Relaxed crystal structures

Bi14Mo5O36 (C2), relaxed in r2SCAN:
{"group": "C2", "cell": {"a": 34.482, "b": 5.665, "c": 8.664, "beta": 99.48}, "sites": [["Bi", "4c", 0.0263, 0, 0.327], ["Bi", "4c", 0.0518, 0.5, 0.6067], ["Bi", "4c", 0.1049, 0.4772, 0.2676], ["Bi", "4c", 0.1301, 0.9735, 0.557], ["Bi", "4c", 0.1805, 0.0077, 0.2252], ["Bi", "4c", 0.2101, 0.5616, 0.5322], ["Bi", "4c", 0.2414, 0.0032, 0.8111], ["Mo", "2a", 0, 0.4906, 0], ["Mo", "4c", 0.0813, 0.9862, 0.94], ["Mo", "4c", 0.1611, 0.5157, 0.9007], ["O", "2b", 0, 0.2136, 0.5], ["O", "2b", 0, 0.7106, 0.5], ["O", "4c", 0.0137, 0.3199, 0.8451], ["O", "4c", 0.0393, 0.6707, 0.0896], ["O", "4c", 0.0451, 0.8552, 0.7942], ["O", "4c", 0.0683, 0.1389, 0.1049], ["O", "4c", 0.0733, 0.2666, 0.4287], ["O", "4c", 0.0764, 0.7555, 0.4466], ["O", "4c", 0.1052, 0.1895, 0.8351], ["O", "4c", 0.1181, 0.7768, 0.0165], ["O", "4c", 0.1282, 0.6139, 0.7291], ["O", "4c", 0.1497, 0.2128, 0.3777], ["O", "4c", 0.1525, 0.7272, 0.3924], ["O", "4c", 0.1559, 0.3711, 0.0839], ["O", "4c", 0.1918, 0.3157, 0.819], ["O", "4c", 0.195, 0.7467, 0.9577], ["O", "4c", 0.198, 0.9095, 0.6251], ["O", "4c", 0.2317, 0.7313, 0.3422], ["O", "4c", 0.2329, 0.2142, 0.3064]]}

Rh2Mo3O12 (R-3), relaxed in r2SCAN:
{"group": "R-3", "cell": {"a": 9.155, "c": 23.618}, "sites": [["Rh", "6c", 0, 0, 0.1438], ["Rh", "6c", 0, 0, 0.3601], ["Mo", "18f", 0.2798, -0.0019, 0.2492], ["O", "18f", 0.1331, -0.067, 0.1925], ["O", "18f", 0.1838, 0.0137, 0.3119], ["O", "18f", 0.4601, 0.1971, 0.2362], ["O", "18f", 0.3327, -0.1611, 0.2564]]}

Ir2Mo3O12 (R-3c), relaxed in r2SCAN:
{"group": "R-3c", "cell": {"a": 9.279, "c": 23.799}, "sites": [["Ir", "12c", 0, 0, 0.1421], ["Mo", "18e", 0.2798, 0, 0.25], ["O", "36f", 0.0382, 0.1909, 0.9057], ["O", "36f", 0.0415, 0.1911, 0.1905]]}

PtMoO4 (C2/c), relaxed in r2SCAN:
{"group": "C2/c", "cell": {"a": 9.564, "b": 4.531, "c": 8.91, "beta": 92.7}, "sites": [["Pt", "4d", 0.25, 0.25, 0.5], ["Mo", "4e", 0, 0.8424, 0.25], ["O", "8f", 0.1013, 0.0675, 0.3747], ["O", "8f", 0.1119, 0.6158, 0.1446]]}

Au2MoO4 (P4/nbm), relaxed in r2SCAN:
{"group": "P4/nbm", "origin": 2, "cell": {"a": 5.955, "c": 6.038}, "sites": [["Au", "4e", 0, 0, 0], ["Mo", "2d", 0.75, 0.25, 0.5], ["O", "8m", 0.0834, 0.9166, 0.3179]]}

Rh2Mo3O12 (Pbcn), relaxed in r2SCAN:
{"group": "Pbcn", "cell": {"a": 12.71, "b": 9.264, "c": 9.337}, "sites": [["Rh", "8d", 0.3806, 0.25, 0.4627], ["Mo", "4c", 0, 0.4782, 0.25], ["Mo", "8d", 0.3541, 0.4022, 0.1247], ["O", "8d", 0.1417, 0.0919, 0.1027], ["O", "8d", 0.0601, 0.3734, 0.116], ["O", "8d", 0.2606, 0.3259, 0.0074], ["O", "8d", 0.4004, 0.0903, 0.3225], ["O", "8d", 0.4777, 0.3263, 0.0854], ["O", "8d", 0.3216, 0.372, 0.3072]]}

PtMo15O47 (P1), relaxed in r2SCAN:
{"group": "P1", "cell": {"a": 10.413, "b": 10.462, "c": 7.922, "alpha": 89.3, "beta": 91.02, "gamma": 87.14}, "sites": [["Pt", "1a", 0.132, 0.8791, 0.2802], ["Mo", "1a", 0.6426, 0.3947, 0.2895], ["Mo", "1a", 0.3916, 0.1432, 0.2036], ["Mo", "1a", 0.8901, 0.6384, 0.2119], ["Mo", "1a", 0.8612, 0.1053, 0.7109], ["Mo", "1a", 0.3622, 0.6035, 0.7046], ["Mo", "1a", 0.6081, 0.8584, 0.7928], ["Mo", "1a", 0.11, 0.3577, 0.7926], ["Mo", "1a", 0.1582, 0.8962, 0.7707], ["Mo", "1a", 0.6506, 0.3956, 0.7885], ["Mo", "1a", 0.3986, 0.1468, 0.7053], ["Mo", "1a", 0.8981, 0.647, 0.7118], ["Mo", "1a", 0.856, 0.104, 0.2125], ["Mo", "1a", 0.3506, 0.603, 0.2112], ["Mo", "1a", 0.6037, 0.8556, 0.2892], ["Mo", "1a", 0.106, 0.3547, 0.2899], ["O", "1a", 0.0137, 0.0241, 0.2317], ["O", "1a", 0.5198, 0.5183, 0.2098], ["O", "1a", 0.5126, 0.0155, 0.2853], ["O", "1a", 0.0227, 0.5191, 0.286], ["O", "1a", 0.9897, 0.9786, 0.7696], ["O", "1a", 0.4841, 0.4805, 0.7889], ["O", "1a", 0.4816, 0.984, 0.713], ["O", "1a", 0.9821, 0.4851, 0.7182], ["O", "1a", 0.7346, 0.7325, 0.218], ["O", "1a", 0.2286, 0.2205, 0.2257], ["O", "1a", 0.7286, 0.2351, 0.2745], ["O", "1a", 0.2353, 0.7197, 0.2975], ["O", "1a", 0.2678, 0.2658, 0.7784], ["O", "1a", 0.7676, 0.7681, 0.784], ["O", "1a", 0.2654, 0.7655, 0.6852], ["O", "1a", 0.7692, 0.2675, 0.7232], ["O", "1a", 0.265, 0.9774, 0.3123], ["O", "1a", 0.7774, 0.4909, 0.2892], ["O", "1a", 0.4867, 0.2738, 0.198], ["O", "1a", 0.9908, 0.7738, 0.224], ["O", "1a", 0.7286, 0.0096, 0.7159], ["O", "1a", 0.2288, 0.5091, 0.7123], ["O", "1a", 0.5078, 0.7293, 0.7856], ["O", "1a", 0.0115, 0.228, 0.7878], ["O", "1a", 0.2334, 0.0282, 0.6855], ["O", "1a", 0.7361, 0.5284, 0.73], ["O", "1a", 0.5275, 0.2353, 0.7717], ["O", "1a", 0.0296, 0.7385, 0.763], ["O", "1a", 0.7615, 0.975, 0.2655], ["O", "1a", 0.2687, 0.4637, 0.2596], ["O", "1a", 0.4754, 0.7627, 0.2346], ["O", "1a", 0.9721, 0.2702, 0.2323], ["O", "1a", 0.208, 0.8933, -0.0273], ["O", "1a", 0.6754, 0.3854, 0.0025], ["O", "1a", 0.3906, 0.1763, 0.492], ["O", "1a", 0.8806, 0.67, 0.498], ["O", "1a", 0.8368, 0.1165, 0.9953], ["O", "1a", 0.3269, 0.6244, 0.9966], ["O", "1a", 0.6207, 0.8318, 0.5031], ["O", "1a", 0.1187, 0.3325, 0.5044], ["O", "1a", 0.3824, 0.098, 0.9958], ["O", "1a", 0.893, 0.6043, 1.001], ["O", "1a", 0.602, 0.3895, 0.4988], ["O", "1a", 0.609, 0.8983, 0.0021], ["O", "1a", 0.1142, 0.3962, 0.0025], ["O", "1a", 0.4062, 0.5984, 0.4979], ["O", "1a", 0.8921, 0.1169, 0.4995]]}

BiIrMo3O12 (R-3), relaxed in r2SCAN:
{"group": "R-3", "cell": {"a": 9.535, "c": 25.717}, "sites": [["Bi", "6c", 0, 0, 0.1439], ["Ir", "6c", 0, 0, 0.3544], ["Mo", "18f", 0.2658, -0.0214, 0.2547], ["O", "18f", 0.1271, -0.0894, 0.2023], ["O", "18f", 0.1759, 0.013, 0.3098], ["O", "18f", 0.4401, 0.1635, 0.2378], ["O", "18f", 0.3204, -0.1698, 0.268]]}

BiIrMo3O12 (P21/c), relaxed in r2SCAN:
{"group": "P2_1/n", "cell": {"a": 9.552, "b": 9.809, "c": 13.505, "beta": 91.34}, "sites": [["Ir", "4e", 0.2474, 0.4711, 0.3873], ["Bi", "4e", 0.2523, 0.0269, 0.6185], ["Mo", "4e", 0.3755, 0.1271, 0.3465], ["Mo", "4e", 0.4019, 0.3873, 0.6368], ["Mo", "4e", 0.4708, 0.2294, 1.002], ["O", "4e", 0.3227, 0.2989, 0.3295], ["O", "4e", 0.3408, 0.0251, 0.2407], ["O", "4e", 0.2848, 0.0602, 0.4476], ["O", "4e", 0.5579, 0.1194, 0.3753], ["O", "4e", 0.3929, 0.2111, 0.6631], ["O", "4e", 0.2981, 0.4808, 0.7199], ["O", "4e", 0.3382, 0.4167, 0.5149], ["O", "4e", 0.579, 0.4363, 0.6518], ["O", "4e", 0.3267, 0.1419, 0.0537], ["O", "4e", 0.4073, 0.3621, 0.9245], ["O", "4e", 0.5775, 0.2996, 0.0973], ["O", "4e", 0.5731, 0.1208, 0.9284]]}

Bi5Ir3Mo12O48 (P1), relaxed in r2SCAN:
{"group": "P1", "cell": {"a": 9.653, "b": 9.77, "c": 13.622, "alpha": 90.64, "beta": 89.81, "gamma": 89.57}, "sites": [["Ir", "1a", 0.25, 0.4711, 0.3895], ["Ir", "1a", 0.2697, 0.9724, 0.1261], ["Ir", "1a", 0.7449, 0.5332, 0.6043], ["Bi", "1a", 0.7716, 0.0116, 0.8767], ["Bi", "1a", 0.2474, 0.0285, 0.6254], ["Bi", "1a", 0.2434, 0.5141, 0.8933], ["Bi", "1a", 0.7561, 0.9714, 0.3704], ["Bi", "1a", 0.7612, 0.4749, 0.1189], ["Mo", "1a", 0.3755, 0.125, 0.3605], ["Mo", "1a", 0.1196, 0.6282, 0.1631], ["Mo", "1a", 0.6103, 0.8739, 0.631], ["Mo", "1a", 0.8612, 0.3868, 0.8362], ["Mo", "1a", 0.4004, 0.3895, 0.6358], ["Mo", "1a", 0.1609, 0.8801, 0.8698], ["Mo", "1a", 0.5993, 0.603, 0.356], ["Mo", "1a", 0.9242, 0.1282, 0.137], ["Mo", "1a", 0.4946, 0.2276, 0.0212], ["Mo", "1a", 0.0249, 0.7378, 0.494], ["Mo", "1a", 0.5226, 0.7485, 1.0164], ["Mo", "1a", 0.9727, 0.2675, 0.4997], ["O", "1a", 0.3355, 0.2984, 0.3357], ["O", "1a", 0.1882, 0.7958, 0.1695], ["O", "1a", 0.6496, 0.7007, 0.6574], ["O", "1a", 0.813, 0.2149, 0.8104], ["O", "1a", 0.3361, 0.015, 0.2607], ["O", "1a", 0.1704, 0.5223, 0.2615], ["O", "1a", 0.642, 0.9748, 0.736], ["O", "1a", 0.8266, 0.4926, 0.7344], ["O", "1a", 0.2793, 0.0741, 0.4652], ["O", "1a", 0.1747, 0.5475, 0.0523], ["O", "1a", 0.7204, 0.9258, 0.5356], ["O", "1a", 0.7659, 0.4448, 0.9384], ["O", "1a", 0.5541, 0.1091, 0.3861], ["O", "1a", 0.9374, 0.6387, 0.1612], ["O", "1a", 0.4349, 0.8946, 0.5933], ["O", "1a", 0.0395, 0.3943, 0.8659], ["O", "1a", 0.3855, 0.2121, 0.6599], ["O", "1a", 0.123, 0.7007, 0.8607], ["O", "1a", 0.6257, 0.7753, 0.3255], ["O", "1a", 0.9144, 0.3048, 0.167], ["O", "1a", 0.3095, 0.4855, 0.7258], ["O", "1a", 0.2915, 0.9265, 0.7872], ["O", "1a", 0.6912, 0.4921, 0.2733], ["O", "1a", 0.81, 0.0337, 0.2113], ["O", "1a", 0.3313, 0.4234, 0.5186], ["O", "1a", 0.2012, 0.93, 0.992], ["O", "1a", 0.6636, 0.5744, 0.475], ["O", "1a", 0.8777, 0.1048, 0.0126], ["O", "1a", 0.5786, 0.4291, 0.6412], ["O", "1a", 1.0112, 0.9671, 0.8316], ["O", "1a", 0.4197, 0.5709, 0.3522], ["O", "1a", 0.0949, 0.0708, 0.158], ["O", "1a", 0.3547, 0.1458, 0.0811], ["O", "1a", 0.165, 0.6403, 0.4453], ["O", "1a", 0.6712, 0.8128, 0.9592], ["O", "1a", 0.8338, 0.3646, 0.5505], ["O", "1a", 0.4275, 0.362, 0.9525], ["O", "1a", 0.0925, 0.8664, 0.5717], ["O", "1a", 0.5706, 0.612, 0.0943], ["O", "1a", 0.9055, 0.1329, 0.4252], ["O", "1a", 0.6141, 0.2932, 0.1089], ["O", "1a", 0.933, 0.8126, 0.3955], ["O", "1a", 0.4021, 0.6892, 0.9281], ["O", "1a", 0.0708, 0.2008, 0.5965], ["O", "1a", 0.5826, 0.1113, 0.9415], ["O", "1a", 0.9116, 0.6373, 0.5649], ["O", "1a", 0.4465, 0.8785, 0.0915], ["O", "1a", 0.0798, 0.3706, 0.4256]]}

Bi5Ir3Mo12O48 (R3), relaxed in r2SCAN:
{"group": "R3", "cell": {"a": 9.674, "c": 51.138}, "sites": [["Bi", "3a", 0, 0, 0.072], ["Bi", "3a", 0, 0, 0.569], ["Bi", "3a", 0, 0, 0.9259], ["Bi", "3a", 0, 0, 0.4284], ["Bi", "3a", 0, 0, 0.6806], ["Ir", "3a", 0, 0, 0.1757], ["Ir", "3a", 0, 0, 0.8213], ["Ir", "3a", 0, 0, 0.3206], ["Mo", "9b", 0.7446, 0.031, 0.1257], ["Mo", "9b", 0.7335, 0.0282, 0.6242], ["Mo", "9b", 0.2697, 0.9809, 0.8704], ["Mo", "9b", 0.2717, 1.0211, 0.3727], ["O", "9b", 0.8913, 0.106, 0.1007], ["O", "9b", 0.867, 0.0827, 0.5974], ["O", "9b", 0.14, 0.9255, 0.8976], ["O", "9b", 0.1298, 0.9328, 0.3982], ["O", "9b", 0.8243, 0.9855, 0.1535], ["O", "9b", 0.8173, 0.9909, 0.6521], ["O", "9b", 0.1764, 0.0158, 0.8434], ["O", "9b", 0.181, 0.0382, 0.3437], ["O", "9b", 0.5765, 0.8536, 0.1151], ["O", "9b", 0.5525, 0.8533, 0.6166], ["O", "9b", 0.4474, 0.1611, 0.8773], ["O", "9b", 0.4264, 0.212, 0.3821], ["O", "9b", 0.6875, 0.1748, 0.1327], ["O", "9b", 0.7007, 0.1877, 0.6311], ["O", "9b", 0.3149, 0.8277, 0.8641], ["O", "9b", 0.3528, 0.8977, 0.3667]]}

Bi5Ir3Mo12O48 (R3), relaxed in r2SCAN:
{"group": "R3", "cell": {"a": 15.682, "c": 19.163}, "sites": [["Bi", "3a", 0, 0, 0.584], ["Bi", "3a", 0, 0, 0.867], ["Bi", "9b", 0.2567, -0.0014, 0.3601], ["Ir", "9b", 0.4371, 0.3699, 0.4586], ["Mo", "9b", 0.1868, 0.1697, 0.4439], ["Mo", "9b", 0.1114, 0.9225, 0.7289], ["Mo", "9b", 0.8542, 0.3063, 0.4899], ["Mo", "9b", 0.8508, 0.6017, 0.2859], ["O", "9b", 0.1369, 0.0841, 0.5126], ["O", "9b", 0.0736, 0.8086, 0.7707], ["O", "9b", 0.2152, 0.0844, 0.1132], ["O", "9b", 0.5904, 1.0343, 0.5604], ["O", "9b", 0.2955, 0.2744, 0.4735], ["O", "9b", 0.0302, 0.9031, 0.6587], ["O", "9b", 0.7339, 0.2079, 0.4733], ["O", "9b", 0.916, 0.5887, 0.3576], ["O", "9b", 0.2128, 0.1143, 0.3721], ["O", "9b", 0.1105, 0.0083, 0.7903], ["O", "9b", 0.9401, 0.2696, 0.4637], ["O", "9b", 0.7498, 0.6129, 0.3179], ["O", "9b", 0.1011, 0.2044, 0.4179], ["O", "9b", 0.2303, 0.9708, 0.6961], ["O", "9b", 0.1987, 0.9921, 0.2466], ["O", "9b", 0.4661, 0.8243, 0.5738]]}
